Relaxed structures: P21212 Pd7Se4(110) on P63mc ZnO(10-10)

1 cell of Pd7Se4(110) on 4 of ZnO(10-10), with [001] along [0001]; the film is strained by +3.9% and −2.1% in the plane and −0.4% along its normal. The learned potential PET-MAD placed the film on the substrate, for up to three pairs of terminations. DFT then relaxed up to 6 Å on each side of the interface, with the rest of the substrate held and the rest of the film rigid, and the same atoms of each slab alone.

The interface (64 O, 28 Pd, 16 Se and 64 Zn atoms), relaxed in r2SCAN+rVV10:
172
Lattice="0 5.2019 0 -12.9282 0 0 0 0 46.08" pbc="T T F"
O -11.315 3.217 6.841
O -8.083 3.217 6.841
O -4.851 3.217 6.841
O -1.619 3.217 6.841
Zn -11.319 5.027 7.164
Zn -8.087 5.027 7.164
Zn -4.855 5.027 7.164
Zn -1.623 5.027 7.164
Zn -9.699 2.608 7.643
Zn -6.467 2.608 7.643
Zn -3.235 2.608 7.643
Zn -0.003 2.608 7.643
O -9.703 0.644 7.769
O -6.471 0.644 7.769
O -3.239 0.644 7.769
O -0.007 0.644 7.769
O -9.697 3.235 9.599
O -6.465 3.235 9.599
O -3.233 3.235 9.599
O -0.001 3.235 9.599
Zn -9.698 5.194 9.672
Zn -6.465 5.194 9.672
Zn -3.233 5.194 9.672
Zn -0.002 5.194 9.672
O -11.313 0.644 10.548
O -8.081 0.644 10.548
O -4.849 0.644 10.548
O -1.617 0.644 10.548
Zn -11.313 2.624 10.516
Zn -8.081 2.624 10.516
Zn -4.849 2.624 10.516
Zn -1.617 2.624 10.516
Zn -11.312 0.002 12.402
Zn -8.08 0.002 12.402
Zn -4.848 0.002 12.402
Zn -1.616 0.002 12.402
O -11.312 3.228 12.402
O -8.08 3.228 12.402
O -4.848 3.228 12.402
O -1.616 3.228 12.402
O -9.696 0.627 13.335
O -6.464 0.627 13.335
O -3.232 0.627 13.335
O 0 0.627 13.335
Zn -9.696 2.603 13.335
Zn -6.464 2.603 13.335
Zn -3.232 2.603 13.335
Zn 0 2.603 13.335
Zn -9.696 0.002 15.201
Zn -6.464 0.002 15.201
Zn -3.232 0.002 15.201
Zn 0 0.002 15.201
O -9.696 3.228 15.201
O -6.464 3.228 15.201
O -3.232 3.228 15.201
O 0 3.228 15.201
O -11.312 0.627 16.134
O -8.08 0.627 16.134
O -4.848 0.627 16.134
O -1.616 0.627 16.134
Zn -11.312 2.603 16.134
Zn -8.08 2.603 16.134
Zn -4.848 2.603 16.134
Zn -1.616 2.603 16.134
Zn -11.312 0.002 18
Zn -8.08 0.002 18
Zn -4.848 0.002 18
Zn -1.616 0.002 18
O -11.312 3.228 18
O -8.08 3.228 18
O -4.848 3.228 18
O -1.616 3.228 18
O -9.696 0.627 18.933
O -6.464 0.627 18.933
O -3.232 0.627 18.933
O 0 0.627 18.933
Zn -9.696 2.603 18.933
Zn -6.464 2.603 18.933
Zn -3.232 2.603 18.933
Zn 0 2.603 18.933
Zn -9.696 0.002 20.799
Zn -6.464 0.002 20.799
Zn -3.232 0.002 20.799
Zn 0 0.002 20.799
O -9.696 3.228 20.799
O -6.464 3.228 20.799
O -3.232 3.228 20.799
O 0 3.228 20.799
O -11.312 0.627 21.732
O -8.08 0.627 21.732
O -4.848 0.627 21.732
O -1.616 0.627 21.732
Zn -11.312 2.603 21.732
Zn -8.08 2.603 21.732
Zn -4.848 2.603 21.732
Zn -1.616 2.603 21.732
Zn -8.045 0.008 23.612
Zn -4.872 0.016 23.61
Zn -1.644 0.015 23.591
O -11.317 3.224 23.598
O -8.061 3.235 23.582
O -4.881 3.243 23.587
O -1.645 3.245 23.587
Zn -11.288 5.2 23.597
Zn -9.673 2.567 24.448
O -9.677 0.604 24.539
O -3.246 0.648 24.523
O 0.001 0.64 24.475
Zn -6.469 2.605 24.546
Zn -3.267 2.615 24.498
Zn -0.031 2.606 24.47
O -6.458 0.631 24.597
Zn -0.057 0.054 26.339
O -9.661 3.2 26.308
O -3.33 3.296 26.338
O -0.062 3.257 26.349
Zn -3.258 0.077 26.421
O -6.512 3.257 26.41
Zn -9.612 5.167 26.434
Zn -6.432 0.028 26.522
Zn -11.313 2.5 27.07
O -11.294 0.591 27.231
O -1.618 0.805 27.211
Zn -8.083 2.532 27.293
Zn -4.886 2.618 27.3
Zn -1.714 2.73 27.289
O -8.065 0.607 27.394
O -4.813 0.677 27.39
Pd -11.85 4.32 28.698
Pd -9.791 2.466 29.252
Pd -1.151 0.568 29.405
Se -2.789 4.003 29.391
Pd -4.334 0.677 29.727
Se -5.882 2.541 29.671
Pd -7.663 0.872 29.828
Se -12.502 2.396 29.956
Se -9.082 4.267 30.612
Pd -11.031 0.572 30.705
Pd -2.371 2.378 31.107
Pd -6.051 4.305 31.335
Pd -0.295 4.157 31.451
Pd -8.073 2.496 31.99
Se -1.344 0.769 32.593
Pd -4.079 0.727 32.683
Se -4.06 3.365 32.738
Se -10.441 1.622 32.828
Pd -10.421 4.117 32.855
Se -6.687 0.76 33.021
Pd -12.813 2.467 33.618
Pd -2.064 4.221 34.11
Pd -7.807 4.151 34.189
Pd -5.624 2.428 34.508
Pd -9.981 0.622 35.046
Se -11.701 4.055 35.092
Pd -3.686 0.65 35.64
Pd -0.347 0.608 35.615
Se -2.003 2.373 35.66
Se -8.546 2.456 35.761
Pd -6.844 0.637 36.224
Se -5.143 4.041 36.234
Pd -11.287 2.315 36.778
Pd -9.163 4.415 37.189
Pd -2.089 4.207 37.257
Pd -4.04 2.36 37.743
Pd -8.499 1.856 38.224
Pd -6.539 3.892 38.306
Se -0.028 3.257 38.432
Pd -0.214 0.774 38.451
Se -6.154 1.342 38.601
Se -10.599 0.666 38.757
Se -2.632 0.708 38.893
Pd -10.609 3.358 39.273

The strained slab of P21212 Pd7Se4(110) alone (28 Pd and 16 Se atoms), relaxed in r2SCAN+rVV10:
44
Lattice="0 5.2019 0 -12.9282 0 0 0 0 24" pbc="T T F"
Pd -11.892 4.376 6.681
Pd -9.89 2.43 7.235
Pd -1.209 0.585 7.408
Se -2.897 4.095 7.409
Se -5.974 2.462 7.735
Se -12.479 2.337 7.764
Pd -4.345 0.706 8.016
Pd -7.704 0.805 8.032
Se -9.188 4.201 8.637
Pd -11.1 0.555 8.742
Pd -2.4 2.391 9.076
Pd -0.291 4.078 9.372
Pd -6.055 4.243 9.398
Pd -8.102 2.505 10.038
Se -1.346 0.726 10.557
Pd -4.061 0.7 10.825
Se -4.046 3.332 10.788
Se -10.494 1.601 10.872
Pd -10.462 4.103 10.874
Se -6.687 0.753 11.067
Pd -12.854 2.457 11.629
Pd -2.071 4.21 12.143
Pd -7.814 4.14 12.222
Pd -5.631 2.418 12.541
Pd -9.988 0.612 13.079
Se -11.708 4.044 13.125
Pd -0.353 0.597 13.648
Pd -3.693 0.639 13.673
Se -2.01 2.363 13.693
Se -8.553 2.445 13.794
Pd -6.851 0.627 14.257
Se -5.15 4.03 14.267
Pd -11.294 2.304 14.811
Pd -9.169 4.405 15.222
Pd -2.095 4.197 15.29
Pd -4.047 2.35 15.775
Pd -8.506 1.846 16.257
Pd -6.545 3.881 16.338
Pd -0.221 0.764 16.483
Se -0.035 3.247 16.465
Se -6.16 1.331 16.634
Se -10.606 0.655 16.79
Se -2.639 0.697 16.926
Pd -10.616 3.348 17.306

The interface (64 O, 28 Pd, 16 Se and 64 Zn atoms), relaxed in r2SCAN+rVV10:
172
Lattice="0 5.2019 0 -12.9282 0 0 0 0 46.08" pbc="T T F"
O -11.315 3.217 6.868
O -8.083 3.217 6.868
O -4.851 3.217 6.868
O -1.619 3.217 6.868
Zn -11.319 5.027 7.192
Zn -8.087 5.027 7.192
Zn -4.855 5.027 7.192
Zn -1.623 5.027 7.192
Zn -9.699 2.608 7.67
Zn -6.467 2.608 7.67
Zn -3.235 2.608 7.67
Zn -0.003 2.608 7.67
O -9.703 0.644 7.797
O -6.471 0.644 7.797
O -3.239 0.644 7.797
O -0.007 0.644 7.797
O -9.697 3.235 9.627
O -6.465 3.235 9.627
O -3.233 3.235 9.627
O -0.001 3.235 9.627
Zn -9.698 5.194 9.7
Zn -6.465 5.194 9.7
Zn -3.233 5.194 9.7
Zn -0.002 5.194 9.7
Zn -11.313 2.624 10.544
Zn -8.081 2.624 10.544
Zn -4.849 2.624 10.544
Zn -1.617 2.624 10.544
O -11.313 0.644 10.576
O -8.081 0.644 10.576
O -4.849 0.644 10.576
O -1.617 0.644 10.576
Zn -11.312 0.002 12.43
Zn -8.08 0.002 12.43
Zn -4.848 0.002 12.43
Zn -1.616 0.002 12.43
O -11.312 3.228 12.43
O -8.08 3.228 12.43
O -4.848 3.228 12.43
O -1.616 3.228 12.43
O -9.696 0.627 13.363
O -6.464 0.627 13.363
O -3.232 0.627 13.363
O 0 0.627 13.363
Zn -9.696 2.603 13.363
Zn -6.464 2.603 13.363
Zn -3.232 2.603 13.363
Zn 0 2.603 13.363
Zn -9.696 0.002 15.229
Zn -6.464 0.002 15.229
Zn -3.232 0.002 15.229
Zn 0 0.002 15.229
O -9.696 3.228 15.229
O -6.464 3.228 15.229
O -3.232 3.228 15.229
O 0 3.228 15.229
O -11.312 0.627 16.162
O -8.08 0.627 16.162
O -4.848 0.627 16.162
O -1.616 0.627 16.162
Zn -11.312 2.603 16.162
Zn -8.08 2.603 16.162
Zn -4.848 2.603 16.162
Zn -1.616 2.603 16.162
Zn -11.312 0.002 18.028
Zn -8.08 0.002 18.028
Zn -4.848 0.002 18.028
Zn -1.616 0.002 18.028
O -11.312 3.228 18.028
O -8.08 3.228 18.028
O -4.848 3.228 18.028
O -1.616 3.228 18.028
O -9.696 0.627 18.961
O -6.464 0.627 18.961
O -3.232 0.627 18.961
O 0 0.627 18.961
Zn -9.696 2.603 18.961
Zn -6.464 2.603 18.961
Zn -3.232 2.603 18.961
Zn 0 2.603 18.961
Zn -9.696 0.002 20.827
Zn -6.464 0.002 20.827
Zn -3.232 0.002 20.827
Zn 0 0.002 20.827
O -9.696 3.228 20.827
O -6.464 3.228 20.827
O -3.232 3.228 20.827
O 0 3.228 20.827
O -11.312 0.627 21.76
O -8.08 0.627 21.76
O -4.848 0.627 21.76
O -1.616 0.627 21.76
Zn -11.312 2.603 21.76
Zn -8.08 2.603 21.76
Zn -4.848 2.603 21.76
Zn -1.616 2.603 21.76
Zn -11.335 0 23.62
O -11.325 3.227 23.625
O -8.071 3.225 23.621
O -4.851 3.215 23.639
O -1.592 3.222 23.63
Zn -8.065 5.196 23.614
Zn -4.864 5.193 23.623
Zn -1.595 5.196 23.618
O -9.69 0.634 24.483
O -3.231 0.616 24.513
Zn -9.7 2.599 24.525
Zn -6.478 2.579 24.544
Zn -3.208 2.582 24.514
O -6.467 0.61 24.576
O -0.007 0.62 24.565
Zn -12.916 2.589 24.591
Zn -9.755 0.029 26.337
O -9.696 3.238 26.38
O -6.483 3.218 26.434
O -3.199 3.212 26.4
Zn -3.211 5.186 26.368
Zn -12.886 0.014 26.473
O -12.902 3.232 26.467
Zn -6.517 5.193 26.469
O -4.847 0.578 27.238
Zn -4.844 2.541 27.15
O -11.289 0.646 27.274
O -8.111 0.696 27.311
O -1.624 0.69 27.278
Zn -11.293 2.542 27.359
Zn -8.103 2.616 27.384
Zn -1.579 2.609 27.4
Pd -8.901 4.614 28.786
Pd -1.899 4.633 28.978
Pd -4.119 1.188 29.217
Se -10.154 2.822 29.722
Se -6.363 2.079 29.991
Pd -12.789 2.847 30.042
Pd -6.409 4.66 30.033
Se -12.798 0.278 30.18
Se -2.614 2.754 30.276
Pd -8.714 1.154 30.847
Pd -10.785 4.57 31.325
Pd -3.733 4.586 31.385
Pd -1.572 1.138 31.822
Pd -5.854 2.971 32.292
Se -7.62 4.69 32.303
Se -4.371 1.133 32.904
Se -10.818 1.18 32.935
Pd -12.499 2.91 32.933
Pd -9.144 2.91 32.87
Pd -2.867 2.944 33.459
Se -1.092 4.675 33.518
Pd -7.125 1.165 33.981
Pd -5.019 4.554 34.398
Pd -10.844 4.531 34.487
Pd -0.058 1.162 34.989
Se -6.16 2.776 35.559
Se -8.758 0.184 35.702
Se -2.366 2.004 35.745
Pd -8.814 2.827 35.681
Pd -2.388 4.635 35.732
Se -11.569 2.835 36.096
Pd -4.721 1.012 36.534
Pd -6.854 4.546 37.161
Pd -12.729 4.75 37.174
Pd -10.398 1.013 37.368
Se -3.711 4.451 37.939
Pd -1.73 2.992 37.963
Pd -8.497 2.732 38.478
Pd -5.325 2.716 38.515
Pd -11.878 2.776 38.801
Se -0.655 1.002 38.936
Se -6.908 0.982 38.967
Se -10.122 4.41 38.983
Pd -3.177 1.155 39.241

The strained slab of P21212 Pd7Se4(110) alone (28 Pd and 16 Se atoms), relaxed in r2SCAN+rVV10:
44
Lattice="0 5.2019 0 -12.9282 0 0 0 0 24" pbc="T T F"
Se -7.004 1.479 6.904
Se -2.816 3.572 6.858
Pd -2.626 1.198 7.428
Se -10.101 2.667 7.468
Pd -5.027 2.767 7.56
Se -0.175 0.433 7.944
Pd -7.857 3.476 7.999
Pd -0.745 3.274 8.262
Pd -5.775 0.249 8.566
Pd -8.842 0.873 8.673
Pd -10.981 4.334 8.957
Pd -3.326 4.37 9.115
Pd -1.463 1.117 9.883
Pd -5.72 2.875 10.195
Se -7.532 4.582 10.255
Se -10.783 1.008 10.6
Se -4.204 0.96 10.64
Pd -9.163 2.839 10.676
Pd -12.398 2.845 10.809
Pd -2.895 2.902 11.359
Se -1.025 4.563 11.477
Pd -7.109 1.179 11.849
Pd -10.809 4.507 12.345
Pd -4.985 4.53 12.255
Pd -0.023 1.139 12.847
Se -6.126 2.753 13.416
Pd -8.78 2.804 13.539
Se -8.724 0.161 13.56
Se -2.332 1.981 13.602
Pd -2.353 4.611 13.59
Se -11.535 2.811 13.954
Pd -4.687 0.988 14.392
Pd -6.82 4.522 15.019
Pd -12.695 4.727 15.032
Pd -10.364 0.99 15.226
Pd -1.696 2.969 15.821
Se -3.677 4.428 15.797
Pd -8.462 2.709 16.336
Pd -5.291 2.692 16.373
Pd -11.843 2.753 16.659
Se -6.874 0.959 16.825
Se -0.621 0.978 16.794
Se -10.088 4.386 16.841
Pd -3.143 1.132 17.099

The interface (64 O, 28 Pd, 16 Se and 64 Zn atoms), relaxed in r2SCAN+rVV10:
172
Lattice="0 5.2019 0 -12.9282 0 0 0 0 46.08" pbc="T T F"
O -11.315 3.217 6.635
O -8.083 3.217 6.635
O -4.851 3.217 6.635
O -1.619 3.217 6.635
Zn -11.319 5.027 6.959
Zn -8.087 5.027 6.959
Zn -4.855 5.027 6.959
Zn -1.623 5.027 6.959
Zn -9.699 2.608 7.437
Zn -6.467 2.608 7.437
Zn -3.235 2.608 7.437
Zn -0.003 2.608 7.437
O -9.703 0.644 7.564
O -6.471 0.644 7.564
O -3.239 0.644 7.564
O -0.007 0.644 7.564
O -9.697 3.235 9.393
O -6.465 3.235 9.393
O -3.233 3.235 9.393
O -0.001 3.235 9.393
Zn -9.698 5.194 9.466
Zn -6.465 5.194 9.466
Zn -3.233 5.194 9.466
Zn -0.002 5.194 9.466
O -11.313 0.644 10.343
O -8.081 0.644 10.343
O -4.849 0.644 10.343
O -1.617 0.644 10.343
Zn -11.313 2.624 10.311
Zn -8.081 2.624 10.311
Zn -4.849 2.624 10.311
Zn -1.617 2.624 10.311
Zn -11.312 0.002 12.197
Zn -8.08 0.002 12.197
Zn -4.848 0.002 12.197
Zn -1.616 0.002 12.197
O -11.312 3.228 12.197
O -8.08 3.228 12.197
O -4.848 3.228 12.197
O -1.616 3.228 12.197
O -9.696 0.627 13.13
O -6.464 0.627 13.13
O -3.232 0.627 13.13
O 0 0.627 13.13
Zn -9.696 2.603 13.13
Zn -6.464 2.603 13.13
Zn -3.232 2.603 13.13
Zn 0 2.603 13.13
Zn -9.696 0.002 14.996
Zn -6.464 0.002 14.996
Zn -3.232 0.002 14.996
Zn 0 0.002 14.996
O -9.696 3.228 14.996
O -6.464 3.228 14.996
O -3.232 3.228 14.996
O 0 3.228 14.996
O -11.312 0.627 15.929
O -8.08 0.627 15.929
O -4.848 0.627 15.929
O -1.616 0.627 15.929
Zn -11.312 2.603 15.929
Zn -8.08 2.603 15.929
Zn -4.848 2.603 15.929
Zn -1.616 2.603 15.929
Zn -11.312 0.002 17.795
Zn -8.08 0.002 17.795
Zn -4.848 0.002 17.795
Zn -1.616 0.002 17.795
O -11.312 3.228 17.795
O -8.08 3.228 17.795
O -4.848 3.228 17.795
O -1.616 3.228 17.795
O -9.696 0.627 18.728
O -6.464 0.627 18.728
O -3.232 0.627 18.728
O 0 0.627 18.728
Zn -9.696 2.603 18.728
Zn -6.464 2.603 18.728
Zn -3.232 2.603 18.728
Zn 0 2.603 18.728
Zn -9.696 0.002 20.594
Zn -6.464 0.002 20.594
Zn -3.232 0.002 20.594
Zn 0 0.002 20.594
O -9.696 3.228 20.594
O -6.464 3.228 20.594
O -3.232 3.228 20.594
O 0 3.228 20.594
O -11.312 0.627 21.527
O -8.08 0.627 21.527
O -4.848 0.627 21.527
O -1.616 0.627 21.527
Zn -11.312 2.603 21.527
Zn -8.08 2.603 21.527
Zn -4.848 2.603 21.527
Zn -1.616 2.603 21.527
Zn -11.274 0.015 23.42
Zn -8.077 0.009 23.403
O -11.288 3.232 23.394
O -8.074 3.234 23.39
O -4.864 3.226 23.389
O -1.614 3.224 23.389
Zn -4.901 5.192 23.366
Zn -1.586 5.197 23.38
O -3.259 0.63 24.205
O -12.919 0.616 24.3
Zn -12.913 2.579 24.287
Zn -9.683 2.6 24.334
Zn -6.473 2.597 24.311
Zn -3.236 2.586 24.271
O -9.655 0.63 24.365
O -6.462 0.628 24.372
Zn -3.289 5.162 26.014
O -3.251 3.218 26.156
O -0.007 3.217 26.153
O -9.668 3.254 26.207
O -6.459 3.267 26.174
Zn -12.896 5.187 26.22
Zn -9.65 0.035 26.303
Zn -6.45 0.047 26.261
O -1.687 0.623 26.883
O -11.302 0.611 27.006
Zn -11.301 2.502 26.992
Zn -1.604 2.556 26.995
O -4.771 0.699 27.138
Zn -8.075 2.646 27.104
Zn -4.864 2.644 27.097
O -8.011 0.713 27.204
Pd -3.023 0.749 28.675
Pd -5.592 4.445 28.918
Pd -7.887 0.869 29.447
Se -11.629 2.882 29.381
Se -7.846 3.494 29.515
Pd -1.212 2.828 29.646
Se -3.844 2.902 29.731
Se -1.097 0.1 29.898
Pd -10.085 4.48 30.374
Pd -4.92 1.082 30.887
Pd -11.979 1.059 30.958
Pd -2.864 4.475 31.429
Se -8.799 0.877 31.782
Pd -7.042 2.593 31.796
Pd -10.286 2.678 32.424
Se -5.567 4.497 32.399
Pd -0.783 2.699 32.534
Se -11.979 4.409 32.544
Pd -4.114 2.638 33.01
Se -2.313 0.939 33.105
Pd -8.274 4.427 33.505
Pd -12.019 1.087 34.046
Pd -6.194 1.064 33.956
Pd -1.217 4.481 34.563
Se -7.342 2.834 35.116
Pd -9.972 2.776 35.25
Se -9.921 0.227 35.28
Pd -3.572 0.966 35.273
Se -3.557 3.657 35.26
Se -12.735 2.782 35.642
Pd -5.896 4.578 36.094
Pd -7.99 1.084 36.749
Pd -0.906 0.896 36.785
Pd -11.561 4.543 36.955
Pd -3.003 2.662 37.411
Se -4.892 1.102 37.519
Pd -9.679 2.818 38.085
Pd -6.392 2.916 38.123
Se -1.643 4.43 38.474
Se -8.075 4.573 38.486
Pd -12.789 2.73 38.572
Se -11.145 1.012 38.67
Pd -4.191 4.543 38.938
Pd -2.034 1.38 39.456

The strained slab of P21212 Pd7Se4(110) alone (28 Pd and 16 Se atoms), relaxed in r2SCAN+rVV10:
44
Lattice="0 5.2019 0 -12.9282 0 0 0 0 24" pbc="T T F"
Pd -3.302 0.202 6.653
Se -11.308 2.676 7.129
Se -3.334 2.696 7.204
Se -7.79 3.4 7.357
Se -0.998 5.191 7.545
Pd -7.428 0.741 7.649
Pd -0.796 2.708 7.563
Pd -5.444 3.872 7.703
Pd -9.918 4.379 8.23
Pd -11.88 0.932 8.731
Pd -4.813 1.214 8.727
Pd -2.686 4.296 9.184
Se -8.799 0.86 9.716
Pd -7.068 2.653 9.745
Se -5.45 4.5 10.226
Pd -10.306 2.644 10.278
Pd -0.734 2.614 10.386
Se -11.986 4.367 10.385
Se -2.302 0.846 10.873
Pd -4.027 2.631 10.857
Pd -8.273 4.431 11.427
Pd -6.155 1.029 11.803
Pd -11.979 1.052 11.892
Pd -1.178 4.445 12.41
Se -7.303 2.799 12.962
Se -9.882 0.192 13.126
Pd -3.533 0.931 13.119
Pd -9.933 2.741 13.096
Se -3.518 3.622 13.106
Se -12.695 2.747 13.488
Pd -5.857 4.543 13.941
Pd -0.867 0.861 14.631
Pd -7.951 1.049 14.595
Pd -11.521 4.508 14.802
Pd -2.964 2.627 15.258
Se -4.853 1.067 15.365
Pd -9.64 2.783 15.931
Pd -6.353 2.881 15.97
Se -1.604 4.395 16.32
Se -8.036 4.538 16.332
Pd -12.75 2.695 16.418
Se -11.105 0.977 16.516
Pd -4.152 4.507 16.784
Pd -1.995 1.345 17.302
